Relaxed surfaces of Ti4B7ZnCd3 (P-3m1)

Miller indices refer to the conventional cell with roughly a = 3.0 Å, c = 44.9 Å. A slab's termination, or an adsorbate's site, needn't be the most stable one. Unless it was free, the lattice is the bulk crystal's, which may come from another functional.

A (01-18) slab (70 B, 30 Cd, 40 Ti and 10 Zn atoms), relaxed in r2SCAN with the first 57 atoms held:
150
Lattice="3.0192 0 0 0 49.8595 0 0 0 26.671" pbc="T T F"
B 1.51 40.702 11.184
Ti 0 42.533 11.298
B 1.51 44.366 11.411
B 0 8.784 11.533
Ti 1.51 10.618 11.646
B 0 12.448 11.76
B 1.51 1.829 11.867
Ti 0 3.66 11.981
B 1.51 5.487 12.097
B 0 44.735 12.201
Ti 1.51 46.568 12.313
Cd 0 19.391 12.392
B 0 48.394 12.43
B 1.51 12.825 12.546
Cd 1.51 25.457 12.469
Cd 0 31.691 12.468
Zn 1.51 16.918 12.574
Ti 0 39.662 12.625
Ti 0 14.586 12.692
Zn 1.51 37.329 12.743
Cd 0 22.556 12.849
Cd 1.51 28.79 12.848
B 1.51 41.422 12.771
B 0 5.853 12.888
Cd 0 34.856 12.925
Ti 1.51 7.679 13.004
B 0 9.513 13.117
B 1.51 48.76 13.22
Ti 0 0.728 13.336
B 1.51 2.559 13.45
B 0 41.799 13.557
Ti 1.51 43.63 13.671
B 0 45.463 13.784
B 1.51 9.881 13.907
Ti 0 11.715 14.019
B 1.51 13.545 14.134
B 0 2.926 14.241
Ti 1.51 4.757 14.355
B 0 6.584 14.47
B 1.51 45.831 14.574
Ti 0 47.665 14.687
Cd 1.51 20.488 14.765
Cd 0 26.554 14.842
Cd 1.51 32.788 14.841
B 1.51 49.491 14.803
B 0 13.922 14.919
Zn 0 18.015 14.948
Ti 1.51 40.758 14.998
Ti 1.51 15.683 15.066
Zn 0 38.426 15.116
B 0 42.519 15.145
Cd 1.51 23.653 15.223
Cd 0 29.887 15.222
B 1.51 6.95 15.261
Cd 1.51 35.953 15.299
Ti 0 8.776 15.378
B 1.51 10.61 15.49
Cd 0 17.099 7.407
Cd 1.51 22.839 7.54
B 1.51 3.421 7.569
Ti 1.51 44.472 7.675
B 0 46.108 7.747
Cd 0 20.174 7.802
Cd 0 28.711 7.845
Ti 0 37.628 7.83
B 1.51 10.702 7.869
Ti 0 12.258 7.917
Zn 1.51 14.768 7.946
B 0 3.667 8.023
Cd 0 32.988 7.977
B 1.51 39.194 8.07
Cd 1.51 26.074 8.154
Zn 1.51 35.386 8.217
Ti 1.51 5.594 8.295
B 0 7.223 8.443
B 1.51 46.591 8.376
Ti 0 48.415 8.63
B 0 39.675 8.726
B 1.51 0.252 8.761
Ti 1.51 41.446 8.98
B 0 43.27 9.004
B 1.51 7.716 9.056
Ti 0 9.55 9.22
B 0 0.695 9.427
B 1.51 11.354 9.426
Ti 1.51 2.519 9.611
B 0 4.389 9.686
Cd 1.51 30.667 9.656
B 1.51 43.64 9.807
Cd 1.51 18.32 9.884
Cd 0 24.106 10.037
Ti 0 45.456 9.969
B 1.51 47.309 10.032
B 0 11.739 10.186
Ti 1.51 38.564 10.235
Ti 1.51 13.505 10.337
Zn 0 15.896 10.261
Cd 1.51 21.372 10.43
Zn 0 36.248 10.365
B 0 40.321 10.393
B 1.51 4.763 10.494
Cd 0 27.453 10.639
Cd 1.51 33.694 10.609
Ti 0 6.591 10.659
B 1.51 8.434 10.71
B 0 47.665 10.836
Ti 1.51 49.483 10.995
B 0 1.441 11.068
B 0 0.016 15.606
Ti 1.51 1.835 15.676
B 0 3.655 15.835
B 1.51 42.889 15.938
Ti 0 44.716 16.012
B 1.51 46.547 16.176
B 0 10.979 16.291
Ti 1.51 12.796 16.359
B 0 14.617 16.507
B 1.51 4.014 16.64
Ti 0 5.873 16.703
B 1.51 7.687 16.863
B 0 46.913 16.986
Ti 1.51 48.788 17.07
B 0 0.762 17.246
Zn 1.51 18.966 17.205
Cd 1.51 27.892 17.232
B 1.51 14.952 17.288
Cd 0 21.469 17.308
Ti 0 41.83 17.317
Cd 0 33.997 17.365
Zn 1.51 39.409 17.425
Cd 0 25.075 17.625
Cd 1.51 31.27 17.638
B 1.51 43.55 17.622
B 0 8.065 17.668
Ti 1.51 9.887 17.696
Ti 0 16.681 17.653
B 1.51 1.212 17.908
Cd 0 37.047 17.854
Ti 0 2.907 18.041
B 0 11.689 17.96
B 0 44.013 18.228
B 1.51 4.732 18.3
Ti 1.51 45.7 18.368
B 1.51 12.153 18.585
B 0 47.622 18.654
Ti 0 13.873 18.763
B 0 5.213 18.928
B 1.51 15.585 18.869
Ti 1.51 6.855 18.995
B 1.51 47.851 19.114

A (01-15) slab (70 B, 30 Cd, 40 Ti and 10 Zn atoms), relaxed in r2SCAN with the first 67 atoms held:
150
Lattice="3.0192 0 0 -1.5096 47.1099 0 0 0 28.659" pbc="T T F"
Ti 0 46.284 11.652
Ti 1.51 36.317 11.809
B 1.51 10.998 11.865
B 0 0.967 12.041
B 1.51 4.309 11.983
Cd 0 20.1 11.958
Cd 1.51 23.024 12.02
B 0 38.035 12.22
B 1.51 41.396 12.156
Ti 0 6.095 12.374
Ti 0 43.191 12.545
B 0 11.252 12.699
B 1.51 7.891 12.762
B 1.51 1.21 12.878
Cd 1.51 26.262 12.899
B 1.51 44.978 12.936
Cd 0 29.187 12.961
Ti 1.51 12.97 13.11
B 1.51 38.289 13.054
Ti 0 3.002 13.267
Zn 0 15.294 13.346
Ti 0 40.081 13.443
Cd 1.51 17.765 13.539
B 0 8.136 13.599
B 1.51 4.791 13.658
B 1.51 41.877 13.832
B 0 45.221 13.773
Cd 0 32.247 13.892
Ti 1.51 9.931 13.988
Zn 1.51 34.719 14.085
Ti 1.51 47.01 14.164
Ti 0 37.042 14.321
B 0 11.723 14.377
B 0 5.034 14.495
Cd 1.51 20.825 14.47
Cd 0 23.75 14.532
B 1.51 1.693 14.553
B 1.51 38.76 14.732
B 0 42.121 14.668
Ti 1.51 6.821 14.886
Ti 1.51 43.917 15.057
B 1.51 11.978 15.211
B 0 8.617 15.274
B 0 1.935 15.39
Cd 0 26.988 15.411
B 0 45.704 15.448
Cd 1.51 29.913 15.473
Ti 0 13.696 15.622
B 0 39.015 15.566
Ti 1.51 3.728 15.779
Zn 1.51 16.019 15.858
Ti 1.51 40.807 15.955
B 1.51 8.861 16.111
Cd 0 18.491 16.051
B 0 5.517 16.17
B 0 42.602 16.344
B 1.51 45.947 16.285
Cd 1.51 32.973 16.404
Ti 0 10.657 16.499
Zn 0 35.444 16.597
Ti 1.51 0.626 16.676
Ti 1.51 37.768 16.833
B 1.51 12.449 16.889
B 1.51 5.76 17.007
Cd 0 21.551 16.982
Cd 1.51 24.476 17.044
B 0 2.418 17.065
Ti 0 4.743 7.465
B 1.51 6.357 7.784
Ti 0 1.601 8.353
B 0 6.741 8.475
B 1.51 3.339 8.601
Cd 0 30.764 8.911
Ti 1.51 8.501 9.018
B 1.51 40.533 9.049
Zn 1.51 33.299 9.229
Ti 1.51 45.619 9.247
Ti 0 35.656 9.318
B 0 10.183 9.405
Cd 1.51 19.494 9.409
B 1.51 0.244 9.491
B 0 3.602 9.455
Cd 0 22.174 9.466
B 0 40.692 9.552
B 1.51 37.183 9.744
Ti 1.51 5.366 9.888
B 1.51 10.566 10.084
Cd 1.51 28.251 10.074
Ti 1.51 42.503 10.095
B 0 7.192 10.228
B 0 0.489 10.35
Cd 0 16.992 10.417
Cd 0 25.461 10.354
B 0 44.284 10.384
B 0 37.546 10.494
Ti 0 12.234 10.647
Ti 1.51 2.282 10.747
Ti 1.51 39.335 10.918
Zn 1.51 14.682 10.957
B 1.51 7.425 11.076
B 0 4.066 11.156
B 1.51 44.504 11.24
B 0 41.155 11.3
Ti 0 9.204 11.507
Cd 1.51 31.444 11.479
Zn 0 33.989 11.555
B 0 39.484 17.242
B 1.51 42.837 17.169
Ti 0 7.596 17.379
Ti 0 44.604 17.576
B 0 12.689 17.741
Cd 0 30.791 17.847
B 1.51 2.653 17.923
B 1.51 9.357 17.858
B 1.51 46.394 17.98
Ti 1.51 14.428 18.126
B 1.51 39.723 18.082
Cd 1.51 27.233 18.234
Ti 0 4.437 18.262
Zn 0 16.744 18.433
Ti 0 41.515 18.43
Cd 1.51 19.266 18.483
B 0 9.69 18.593
B 1.51 6.295 18.744
B 0 46.622 18.829
B 1.51 43.271 18.87
Ti 1.51 11.346 18.966
Zn 1.51 36.061 18.975
Ti 0 1.296 19.183
B 0 6.428 19.274
Ti 0 38.467 19.274
B 0 13.123 19.466
Cd 0 33.828 19.603
B 1.51 3.144 19.657
Cd 0 24.681 19.658
B 0 43.502 19.723
B 1.51 40.131 19.844
Cd 1.51 22.093 19.985
Ti 1.51 45.26 20.027
B 0 3.294 20.184
B 1.51 13.518 20.177
Cd 0 28.816 20.24
Cd 1.51 31.374 20.45
B 0 40.497 20.53
B 0 47.054 20.581
Ti 0 15.003 20.666
Zn 1.51 17.316 20.722
Ti 1.51 42.124 20.851
B 0 0.126 21.079
Cd 0 19.682 21.171

A (10-10) slab (56 B, 24 Cd, 32 Ti and 8 Zn atoms), relaxed in r2SCAN with the first 60 atoms held:
120
Lattice="3.0192 0 0 0 45.2596 0 0 0 26.0303" pbc="T T F"
B 1.51 0 10.836
B 1.51 3.226 10.836
B 1.51 6.454 10.836
B 1.51 9.698 10.836
Cd 1.51 15.722 10.836
Cd 1.51 21.196 10.836
Cd 1.51 26.856 10.836
Zn 1.51 31.858 10.836
B 1.51 35.575 10.836
B 1.51 38.808 10.836
B 1.51 42.035 10.836
Ti 0 1.615 11.708
Ti 0 4.834 11.708
Ti 0 8.071 11.708
Ti 0 11.234 11.708
Ti 0 34.025 11.708
Ti 0 37.188 11.708
Ti 0 40.426 11.708
Ti 0 43.645 11.708
B 1.51 0 12.579
B 1.51 3.225 12.579
B 1.51 6.451 12.579
B 1.51 9.685 12.579
Zn 1.51 13.401 12.579
Cd 1.51 18.404 12.579
Cd 1.51 24.063 12.579
Cd 1.51 29.537 12.579
B 1.51 35.562 12.579
B 1.51 38.805 12.579
B 1.51 42.034 12.579
B 0 0 13.451
B 0 3.226 13.451
B 0 6.454 13.451
B 0 9.698 13.451
Cd 0 15.722 13.451
Cd 0 21.196 13.451
Cd 0 26.856 13.451
Zn 0 31.858 13.451
B 0 35.575 13.451
B 0 38.808 13.451
B 0 42.035 13.451
Ti 1.51 1.615 14.322
Ti 1.51 4.834 14.322
Ti 1.51 8.071 14.322
Ti 1.51 11.234 14.322
Ti 1.51 34.025 14.322
Ti 1.51 37.188 14.322
Ti 1.51 40.426 14.322
Ti 1.51 43.645 14.322
B 0 0 15.194
B 0 3.225 15.194
B 0 6.451 15.194
B 0 9.685 15.194
Zn 0 13.401 15.194
Cd 0 18.404 15.194
Cd 0 24.063 15.194
Cd 0 29.537 15.194
B 0 35.562 15.194
B 0 38.805 15.194
B 0 42.034 15.194
Cd 1.51 24.354 7.42
Cd 1.51 29.64 7.373
B 1.51 3.226 7.623
B 1.51 9.728 7.649
Cd 0 26.985 7.643
B 1.51 38.808 7.625
B 0 3.224 8.151
B 0 9.72 8.164
B 0 38.806 8.151
Cd 0 21.838 8.264
Zn 0 31.874 8.356
Ti 1.51 1.621 9.153
Ti 1.51 4.83 9.156
Ti 1.51 8.088 9.16
Ti 1.51 11.294 9.176
Ti 1.51 34.004 9.186
Ti 1.51 37.192 9.161
Ti 1.51 40.417 9.153
Ti 1.51 43.647 9.241
B 0 6.454 9.95
Cd 0 18.392 9.923
B 0 35.556 9.949
B 0 42.055 9.943
B 0 45.238 9.944
B 0 3.223 9.955
B 0 9.701 9.958
Cd 0 29.416 10.032
B 0 38.809 9.955
Zn 0 13.479 10.102
Cd 0 24.361 10.079
Zn 1.51 31.781 15.927
Cd 1.51 15.794 15.97
Cd 1.51 26.72 16.041
B 1.51 0.019 16.08
B 1.51 3.233 16.073
B 1.51 6.456 16.076
B 1.51 9.709 16.081
Cd 1.51 21.216 16.112
B 1.51 35.557 16.073
B 1.51 38.797 16.075
B 1.51 42.015 16.08
Ti 0 11.268 16.843
Ti 0 1.635 16.86
Ti 0 4.846 16.868
Ti 0 8.073 16.868
Ti 0 33.967 16.856
Ti 0 37.171 16.869
Ti 0 40.399 16.863
Ti 0 43.646 16.932
Zn 1.51 13.413 17.649
B 1.51 0.082 17.89
B 1.51 6.46 17.881
B 1.51 35.538 17.867
B 1.51 41.949 17.889
Cd 1.51 18.351 17.951
B 0 0.024 18.425
B 0 6.457 18.404
B 0 35.532 18.384
B 0 42.007 18.423
Cd 0 15.72 18.635

A (10-12) slab (56 B, 24 Cd, 32 Ti and 8 Zn atoms), relaxed in r2SCAN with the first 54 atoms held:
120
Lattice="3.0192 0 0 0 45.5607 0 0 0 27.3898" pbc="T T F"
B 1.51 38.449 11.434
Ti 0 1.004 11.494
Zn 0 31.448 11.502
B 1.51 9.134 11.556
Cd 0 17.882 11.69
B 1.51 41.656 11.804
Ti 0 4.202 11.864
B 0 35.139 11.929
Ti 0 7.418 12.235
Cd 1.51 15.118 12.248
B 1.51 44.86 12.175
Cd 0 23.504 12.339
B 0 38.352 12.3
B 1.51 2.503 12.545
Ti 0 10.56 12.598
Ti 1.51 33.5 12.617
B 0 41.557 12.67
B 1.51 5.709 12.915
Cd 1.51 20.556 12.876
Cd 0 28.942 12.967
Ti 1.51 36.642 12.98
B 0 44.761 13.041
B 1.51 8.921 13.286
B 0 2.404 13.411
Ti 1.51 39.858 13.351
Cd 1.51 26.178 13.526
Zn 1.51 12.613 13.713
B 0 34.926 13.659
Ti 1.51 43.056 13.721
B 0 5.611 13.781
B 0 38.149 14.031
Ti 1.51 0.704 14.092
Zn 1.51 31.148 14.1
B 0 8.834 14.154
Cd 1.51 17.582 14.287
B 0 41.356 14.402
Ti 1.51 3.902 14.461
B 1.51 34.839 14.526
Ti 1.51 7.118 14.833
Cd 0 14.818 14.845
B 0 44.56 14.772
Cd 1.51 23.204 14.937
B 1.51 38.052 14.897
B 0 2.203 15.142
Ti 1.51 10.26 15.196
Ti 0 33.2 15.214
B 1.51 41.257 15.268
B 0 5.408 15.513
Cd 0 20.256 15.473
Cd 1.51 28.642 15.565
Ti 0 36.342 15.577
B 1.51 44.461 15.638
B 0 8.621 15.884
Ti 0 39.558 15.949
B 1.51 3.055 7.61
Cd 0 29.636 7.836
Cd 1.51 26.944 7.964
B 0 3.003 8.135
B 1.51 9.542 8.39
Ti 1.51 43.598 8.659
B 0 9.473 8.902
Ti 1.51 1.292 8.951
Zn 1.51 31.702 9.149
B 0 38.692 9.104
B 0 42.065 9.238
Ti 1.51 4.484 9.316
Cd 1.51 23.832 9.61
B 1.51 38.616 9.625
B 0 45.135 9.551
Ti 1.51 7.736 9.698
B 0 2.805 9.929
B 1.51 41.857 10.017
Ti 1.51 10.916 10.093
Ti 0 33.766 10.108
Cd 0 21.197 10.23
B 0 6.016 10.285
B 1.51 45.049 10.425
Cd 1.51 29.063 10.458
Ti 0 36.91 10.46
B 0 9.241 10.683
Cd 0 26.345 10.668
Ti 0 40.188 10.746
B 1.51 2.701 10.802
B 1.51 35.218 11.048
B 1.51 5.918 11.151
Ti 0 43.375 11.161
Zn 0 12.976 11.256
B 1.51 2.106 16.018
Zn 0 12.36 16.236
Cd 0 25.859 16.218
B 1.51 34.638 16.263
Ti 0 42.729 16.328
B 1.51 5.311 16.389
Ti 0 0.427 16.611
Zn 0 30.793 16.569
B 1.51 37.861 16.657
B 1.51 8.544 16.768
Ti 0 3.621 16.992
B 0 34.526 17.135
B 1.51 41.062 17.064
Cd 0 17.495 17.279
Ti 0 6.828 17.361
Cd 1.51 14.778 17.352
B 1.51 44.293 17.447
B 0 37.773 17.534
Cd 0 22.664 17.575
Ti 0 10.023 17.684
Ti 1.51 32.864 17.735
B 0 40.856 17.853
B 0 44.217 17.972
Ti 1.51 36.043 18.127
B 1.51 5.109 18.183
Cd 1.51 20.047 18.176
Ti 1.51 39.32 18.429
Zn 1.51 12.1 18.574
B 0 5.049 18.703
B 0 34.308 18.917
B 1.51 34.246 19.434
Cd 0 14.08 19.965
Cd 1.51 16.752 19.957

A (01-11) slab (56 B, 24 Cd, 32 Ti and 8 Zn atoms), relaxed in r2SCAN with the first 54 atoms held:
120
Lattice="3.0192 0 0 -1.5096 45.3351 0 0 0 27.1286" pbc="T T F"
B 1.51 0.252 11.389
Cd 1.51 29.84 11.426
Ti 0 11.517 11.611
B 0 42.367 11.575
Cd 1.51 24.375 11.741
Ti 0 8.36 11.794
B 0 39.146 11.761
B 0 35.917 11.948
Ti 0 5.128 11.98
Cd 1.51 18.725 12.068
Ti 0 1.914 12.166
Zn 0 32.207 12.162
Zn 1.51 13.731 12.356
Ti 1.51 44.025 12.352
Cd 0 27.213 12.45
Ti 1.51 40.811 12.538
B 1.51 10.021 12.571
Ti 1.51 37.579 12.725
B 1.51 6.793 12.757
Cd 0 21.563 12.777
B 1.51 3.571 12.943
Ti 1.51 34.421 12.907
B 1.51 0.351 13.129
Cd 0 16.098 13.093
B 0 42.466 13.315
B 0 10.084 13.44
B 0 39.243 13.501
B 0 6.846 13.627
B 0 36.005 13.689
B 0 3.623 13.813
B 0 0.403 13.999
Cd 0 29.991 14.036
Ti 1.51 11.668 14.222
B 1.51 42.518 14.185
Ti 1.51 8.51 14.404
Cd 0 24.526 14.352
B 1.51 39.296 14.371
Ti 1.51 5.278 14.591
B 1.51 36.068 14.558
Cd 0 18.876 14.678
Ti 1.51 2.064 14.776
Zn 1.51 32.358 14.772
Zn 0 13.882 14.967
Ti 0 44.175 14.963
Cd 1.51 27.364 15.061
Ti 0 40.962 15.148
B 0 10.172 15.181
Ti 0 37.729 15.335
B 0 6.943 15.367
Cd 1.51 21.714 15.387
Ti 0 34.572 15.517
B 0 3.722 15.554
B 0 0.502 15.74
Cd 1.51 16.249 15.703
B 1.51 9.825 7.651
B 0 9.836 8.163
B 0 42.204 8.348
B 0 38.932 8.538
Cd 0 29.574 8.822
B 1.51 42.294 8.88
Ti 1.509 11.464 9.108
Cd 0 24.148 9.149
B 1.509 38.906 9.074
Ti 1.509 8.244 9.228
Cd 1.509 26.885 9.422
Ti 1.51 4.972 9.49
Cd 0 18.829 9.462
Zn 1.51 32.071 9.607
Ti 1.51 1.783 9.684
Cd 1.51 21.498 9.794
Ti 0 43.906 9.806
Cd 1.509 16.13 9.89
Ti 0 40.659 9.929
B 0 9.888 9.953
Zn 0 13.741 9.971
B 0 6.617 10.104
Ti 0 37.406 10.193
B 0 3.42 10.301
Ti 0 34.243 10.392
B 0 0.235 10.499
B 1.51 42.339 10.69
B 1.51 9.927 10.829
B 1.51 39.074 10.878
B 1.51 6.696 10.984
B 1.51 35.837 11.068
B 1.51 3.473 11.191
B 1.51 42.606 15.938
B 1.51 10.256 16.059
B 1.51 39.388 16.143
B 1.51 7.022 16.25
B 1.51 36.16 16.299
B 1.51 3.773 16.443
B 1.51 0.528 16.624
Ti 0 11.847 16.737
B 0 42.634 16.82
Ti 0 8.693 16.934
B 0 39.459 17.022
Ti 0 5.454 17.186
Cd 1.51 29.956 17.234
Zn 0 32.345 17.156
B 0 36.196 17.174
Cd 1.51 24.587 17.334
Ti 0 2.189 17.378
Zn 1.51 14.019 17.522
Ti 1.509 44.288 17.506
Ti 1.51 41.095 17.625
Cd 1.51 19.199 17.704
Cd 0 27.256 17.666
Ti 1.51 37.838 17.901
Cd 0 21.936 17.98
Ti 1.51 34.62 18.019
B 1.51 7.193 18.051
B 1.51 3.88 18.245
Cd 0 16.51 18.307
B 1.51 0.564 18.432
B 0 7.175 18.585
B 0 3.915 18.797
B 0 0.639 18.965
B 0 36.248 18.964
B 1.51 36.261 19.477

A (10-17) slab (70 B, 30 Cd, 40 Ti and 10 Zn atoms), relaxed in r2SCAN with the first 51 atoms held:
150
Lattice="3.0192 0 0 1.5096 48.8203 0 0 0 26.6534" pbc="T T F"
B 1.51 3.694 11.213
B 3.019 38.589 11.222
B 1.51 45.552 11.218
Zn 3.019 11.117 11.394
Zn 3.019 30.842 11.85
B 3.019 3.37 12.022
B 1.51 38.265 12.031
B 3.019 45.226 12.026
Ti 1.51 1.541 12.222
Ti 3.019 8.455 12.198
Ti 3.019 36.436 12.232
Ti 1.51 43.402 12.229
B 1.51 6.691 12.425
Cd 1.51 25.224 12.398
B 1.51 34.602 12.43
B 3.019 41.582 12.433
B 1.51 48.542 12.427
Cd 3.019 28.036 12.596
Cd 3.019 18.997 12.701
Cd 1.51 21.981 12.967
Cd 1.51 12.942 13.072
B 3.019 6.377 13.238
B 3.019 34.287 13.243
B 1.51 41.256 13.241
B 3.019 48.217 13.236
Cd 3.019 15.754 13.27
Ti 1.51 4.542 13.436
Ti 3.019 39.438 13.446
Ti 1.51 46.396 13.439
Ti 1.51 32.524 13.47
B 3.019 2.713 13.637
B 1.51 37.609 13.646
B 3.019 44.572 13.642
Zn 1.51 10.137 13.818
Zn 1.51 29.861 14.274
B 1.51 2.389 14.446
B 3.019 37.285 14.455
B 1.51 44.246 14.45
Ti 3.019 0.56 14.646
Ti 1.51 7.474 14.622
Ti 1.51 35.456 14.656
Ti 3.019 42.422 14.653
B 3.019 5.711 14.849
Cd 3.019 24.244 14.822
B 3.019 33.621 14.854
B 1.51 40.602 14.857
B 3.019 47.562 14.851
Cd 1.51 27.056 15.02
Cd 1.51 18.017 15.125
Cd 3.019 21.001 15.391
Cd 3.019 11.962 15.496
Cd 1.51 13.484 7.209
Cd 1.51 29.568 7.321
Ti 1.51 3.424 7.482
Cd 3.019 32.197 7.492
Ti 3.019 38.324 7.492
Ti 1.51 45.266 7.489
B 3.019 1.775 7.626
B 1.51 36.684 7.644
B 3.019 43.619 7.633
B 1.51 8.971 7.692
Ti 3.019 10.629 7.675
Cd 3.019 16.198 7.809
Cd 3.019 27.018 8.137
B 1.51 1.332 8.285
B 3.019 8.435 8.313
Cd 3.019 21.544 8.251
B 3.019 36.231 8.284
B 1.51 43.179 8.292
Cd 1.51 18.897 8.38
Cd 1.51 24.389 8.367
Ti 1.51 6.575 8.63
Ti 1.51 34.502 8.62
Ti 3.019 41.41 8.638
Ti 1.51 48.377 8.63
B 3.019 4.709 8.736
B 3.019 46.54 8.746
B 1.51 39.584 8.758
B 1.51 4.371 9.562
Zn 1.51 12.162 9.571
B 3.019 39.244 9.58
B 1.51 46.205 9.571
Ti 3.019 2.549 9.814
Ti 1.51 37.443 9.832
Ti 3.019 44.399 9.823
Ti 1.51 9.465 9.895
Zn 1.51 31.615 9.853
B 1.51 0.714 9.985
B 3.019 7.706 9.987
B 3.019 35.593 9.983
B 1.51 42.567 9.993
Cd 1.51 28.789 10.214
Cd 3.019 14.398 10.421
B 3.019 0.377 10.792
B 1.51 7.355 10.804
Cd 1.51 17.095 10.818
Cd 3.019 23.267 10.753
B 1.51 35.277 10.8
B 3.019 42.231 10.8
Ti 3.019 5.53 10.983
Ti 3.019 33.533 11.033
Ti 1.51 40.416 10.998
Ti 3.019 47.377 10.987
B 1.51 5.392 15.668
B 1.51 33.289 15.669
B 3.019 40.264 15.667
B 1.51 47.228 15.661
Ti 3.019 3.557 15.822
Cd 1.51 14.746 15.768
Ti 3.019 31.545 15.809
Ti 1.51 38.447 15.835
Ti 3.019 45.411 15.828
Zn 3.019 9.291 16.009
B 1.51 1.744 16.076
B 3.019 36.624 16.088
B 1.51 43.6 16.083
Zn 3.019 28.928 16.456
B 3.019 1.418 16.905
B 1.51 36.308 16.92
B 3.019 43.281 16.912
Ti 3.019 6.463 17.043
Ti 3.019 34.43 17.084
Ti 1.51 41.421 17.072
Ti 3.019 48.384 17.064
Cd 1.51 22.771 17.346
B 1.51 32.576 17.303
B 3.019 39.622 17.335
B 1.51 46.589 17.332
B 1.51 4.76 17.371
Cd 3.019 16.886 17.607
Cd 1.51 19.594 17.907
B 3.019 4.318 18.003
Zn 1.51 8.475 18.01
Cd 3.019 25.257 18.044
Zn 1.51 27.562 18.042
B 3.019 32.128 17.997
B 1.51 39.228 18.025
B 3.019 46.194 18.018
Cd 1.51 11.235 18.103
Ti 1.51 30.526 18.124
Ti 1.51 2.666 18.231
Ti 3.019 37.572 18.241
Ti 1.51 44.542 18.236
Cd 3.019 13.832 18.327
B 3.019 0.774 18.603
B 1.51 35.656 18.615
B 3.019 42.637 18.611
B 1.51 0.55 19.07
B 3.019 35.434 19.078
B 1.51 42.405 19.072
